Relaxed surfaces of GeTa4Te (P4/nmm)

Miller indices refer to the conventional cell with roughly a = 3.5 Å, c = 19.1 Å. A slab's termination, or an adsorbate's site, needn't be the most stable one. Unless it was free, the lattice is the bulk crystal's, which may come from another functional.

A (001) slab (2 Ge, 8 Ta and 2 Te atoms), relaxed in r2SCAN+rVV10:
12
Lattice="3.4523 0 0 0 3.4523 0 0 0 31.4472" pbc="T T F"
Te 0.863 0.863 7.452
Ta 2.589 2.589 8.956
Ta 0.863 0.863 10.496
Ta 2.589 2.589 12.025
Ta 0.863 0.863 13.584
Ge 2.589 0.863 15.724
Ge 0.863 2.589 15.724
Ta 2.589 2.589 17.863
Ta 0.863 0.863 19.422
Ta 2.589 2.589 20.951
Ta 0.863 0.863 22.491
Te 2.589 2.589 23.995
